Relaxed crystal structures

BaCO3 (Pmmn), relaxed in r2SCAN+rVV10:
{"group": "Pmmn", "origin": 2, "cell": {"a": 5.114, "b": 5.518, "c": 4.608}, "sites": [["Ba", "2a", 0.25, 0.25, 0.1204], ["C", "2b", 0.25, 0.75, 0.494], ["O", "2b", 0.25, 0.75, 0.2137], ["O", "4e", 0.25, 0.5479, 0.6338]]}

AlPO3 (R-3), relaxed in r2SCAN+rVV10:
{"group": "R-3", "cell": {"a": 4.624, "c": 18.578}, "sites": [["P", "6c", 0, 0, 0.4035], ["Al", "6c", 0, 0, 0.1671], ["O", "18f", 0.3345, 0.9882, 0.2228]]}

AlAsO3 (P21/c), relaxed in r2SCAN+rVV10:
{"group": "P2_1/c", "cell": {"a": 5.501, "b": 4.926, "c": 10.066, "beta": 94.11}, "sites": [["Al", "4e", -0.0042, 0.7943, 0.8514], ["As", "4e", 0.6355, 0.2699, 0.8857], ["O", "4e", 0.8842, 0.1131, 0.7843], ["O", "4e", 0.7558, 0.596, 0.8968], ["O", "4e", 0.7644, 0.1323, 0.033]]}
